Relaxed point defects in Be4Se3Te (P3m1)

Each is one defect in a periodic cell, named by the atoms that it adds and removes. Nearby atoms may have rearranged, and its site needn't be the most stable one. Unless it was free, the lattice is the bulk crystal's, which may come from another functional.

One interstitial H atom (Be28HSe21Te7, charge +1), loosely relaxed in HSE06:
57
Lattice="-7.4431 -6.4459 0 -9.3038 3.2229 0 0 0 -12.2706" pbc="T T T"
Be -11.162 -4.287 -12.266
Be -7.476 -4.271 -12.256
Be -1.912 -1.073 -12.262
Be -5.599 -1.05 -12.258
Be -12.98 -1.058 -12.226
Be -9.269 -1.143 -12.208
Be -7.38 2.122 -12.203
Se -11.172 -4.281 -10.057
Se -7.454 -4.279 -10.051
Se -5.59 -1.057 -10.051
Se -1.873 -1.059 -10.057
Se -13.026 -1.058 -10.038
Se -9.307 -1.069 -10.029
Se -7.463 2.169 -10.038
Be -9.312 -5.348 -9.323
Be -14.897 -2.11 -9.324
Be -11.17 -2.137 -9.312
Be -7.438 -2.129 -9.315
Be -3.728 -2.121 -9.321
Be -9.328 1.092 -9.323
Be -5.578 1.091 -9.325
Se -9.316 -5.351 -7.089
Se -14.897 -2.128 -7.091
Se -11.176 -2.131 -7.083
Se -7.449 -2.128 -7.086
Se -3.735 -2.125 -7.089
Se -9.315 1.096 -7.092
Se -5.598 1.097 -7.09
Be -11.178 -4.287 -6.368
Be -7.458 -4.285 -6.373
Be -13.037 -1.059 -6.375
Be -9.314 -1.066 -6.379
Be -5.595 -1.06 -6.366
Be -1.877 -1.061 -6.374
Be -7.458 2.163 -6.373
Se -11.173 -4.283 -4.121
Se -7.46 -4.28 -4.126
Se -13.029 -1.058 -4.127
Se -9.313 -1.07 -4.134
Se -5.593 -1.059 -4.119
Se -1.877 -1.059 -4.127
Se -7.459 2.166 -4.114
Be -14.894 -2.114 -3.47
Be -9.323 1.081 -3.483
Be -9.313 -5.354 -3.417
Be -11.169 -2.131 -3.425
Be -7.449 -2.128 -3.424
Be -3.733 -2.129 -3.423
Be -5.589 1.096 -3.436
Te -9.307 -5.37 -0.963
Te -11.15 -2.121 -0.961
Te -7.435 -2.126 -0.967
Te -3.76 -2.135 -0.965
Te -14.889 -2.045 -0.987
Te -9.37 1.024 -0.993
Te -5.589 1.104 -0.981
H -8.414 2.667 -0.888

One interstitial H atom (Be28HSe21Te7, atomic moments summing to 0.6 μB), relaxed in HSE06:
57
Lattice="-7.4431 -6.4459 0 -9.3038 3.2229 0 0 0 -12.2706" pbc="T T T"
Be -1.697 -0.978 -12.229
H -0.397 -0.262 -11.867
Se -11.162 -4.299 -10.076
Se -7.447 -4.301 -10.09
Se -13.029 -1.078 -10.078
Se -9.301 -1.071 -10.077
Se -5.583 -1.074 -10.077
Se -7.447 2.145 -10.093
Se -1.896 -1.094 -10.011
Be -14.887 -2.149 -9.363
Be -11.162 -2.142 -9.362
Be -7.441 -2.146 -9.359
Be -5.584 1.081 -9.357
Be -9.301 -5.372 -9.344
Be -3.745 -2.158 -9.328
Be -9.306 1.085 -9.344
Se -9.302 -5.357 -7.105
Se -14.878 -2.14 -7.115
Se -11.163 -2.137 -7.121
Se -7.437 -2.14 -7.115
Se -3.727 -2.146 -7.094
Se -9.297 1.078 -7.105
Se -5.577 1.08 -7.115
Be -11.166 -4.29 -6.391
Be -7.436 -4.295 -6.391
Be -13.022 -1.076 -6.375
Be -9.3 -1.082 -6.389
Be -5.58 -1.074 -6.376
Be -1.859 -1.075 -6.387
Be -7.435 2.149 -6.39
Se -11.159 -4.287 -4.152
Se -7.421 -4.287 -4.151
Se -13.01 -1.064 -4.131
Se -9.286 -1.078 -4.15
Se -5.563 -1.067 -4.132
Se -1.843 -1.065 -4.147
Se -7.424 2.157 -4.15
Be -9.289 -5.348 -3.466
Be -9.281 1.079 -3.468
Be -14.868 -2.135 -3.427
Be -11.148 -2.137 -3.432
Be -7.42 -2.135 -3.427
Be -3.693 -2.129 -3.406
Be -5.565 1.087 -3.427
Te -9.31 -5.289 -1.033
Te -14.863 -2.118 -0.987
Te -11.146 -2.124 -0.987
Te -7.393 -2.123 -0.984
Te -3.627 -2.087 -0.956
Te -9.241 1.039 -1.032
Te -5.552 1.094 -0.985
Be -7.423 2.154 -0.052
Be -11.164 -4.274 -0.025
Be -7.436 -4.288 -0.046
Be -9.278 -1.089 -0.026
Be -5.531 -1.06 -0.03
Be -13.002 -1.038 -0.032

One interstitial H atom (Be28HSe21Te7, charge -1), relaxed in HSE06:
57
Lattice="-7.4431 -6.4459 0 -9.3038 3.2229 0 0 0 -12.2706" pbc="T T T"
Be -7.447 2.136 -12.252
Se -11.159 -4.303 -10.083
Se -7.438 -4.303 -10.07
Se -13.013 -1.079 -10.074
Se -9.291 -1.084 -10.076
Se -5.574 -1.085 -10.089
Se -1.855 -1.073 -10.07
Se -7.426 2.136 -10.041
Be -3.71 -2.145 -9.351
Be -9.298 -5.365 -9.348
Be -11.15 -2.15 -9.346
Be -14.873 -2.144 -9.328
Be -7.43 -2.15 -9.342
Be -9.297 1.073 -9.33
Be -5.562 1.065 -9.347
Se -9.3 -5.363 -7.121
Se -11.149 -2.153 -7.122
Se -7.421 -2.151 -7.113
Se -14.862 -2.137 -7.097
Se -3.706 -2.146 -7.123
Se -9.306 1.061 -7.102
Se -5.566 1.063 -7.119
Be -11.165 -4.298 -6.379
Be -7.433 -4.309 -6.385
Be -5.564 -1.095 -6.371
Be -1.857 -1.073 -6.387
Be -7.439 2.136 -6.422
Be -12.975 -1.064 -6.318
Be -9.29 -1.121 -6.318
Se -11.211 -4.272 -4.15
Se -7.51 -4.289 -4.163
Se -1.922 -0.996 -4.169
Se -7.343 2.067 -4.222
Se -12.963 -1.055 -4.14
Se -9.264 -1.107 -4.136
Se -5.558 -1.112 -4.138
Be -9.382 -5.306 -3.475
Be -7.465 -2.151 -3.462
Be -3.68 -2.194 -3.468
Be -11.124 -2.084 -3.501
Be -5.545 1.031 -3.429
Be -15.544 -2.592 -3.171
Be -9.27 1.839 -3.183
H -9.246 3.173 -2.63
Te -9.318 -5.362 -0.991
Te -11.158 -2.151 -1.012
Te -7.426 -2.166 -0.992
Te -3.699 -2.145 -0.997
Te -5.588 1.072 -0.977
Te -14.86 -2.151 -0.91
Te -9.293 1.049 -0.913
Be -11.17 -4.297 -0.04
Be -7.446 -4.318 -0.023
Be -12.988 -1.07 -0.035
Be -9.298 -1.128 -0.035
Be -5.57 -1.094 -0.048
Be -1.854 -1.074 -0.023
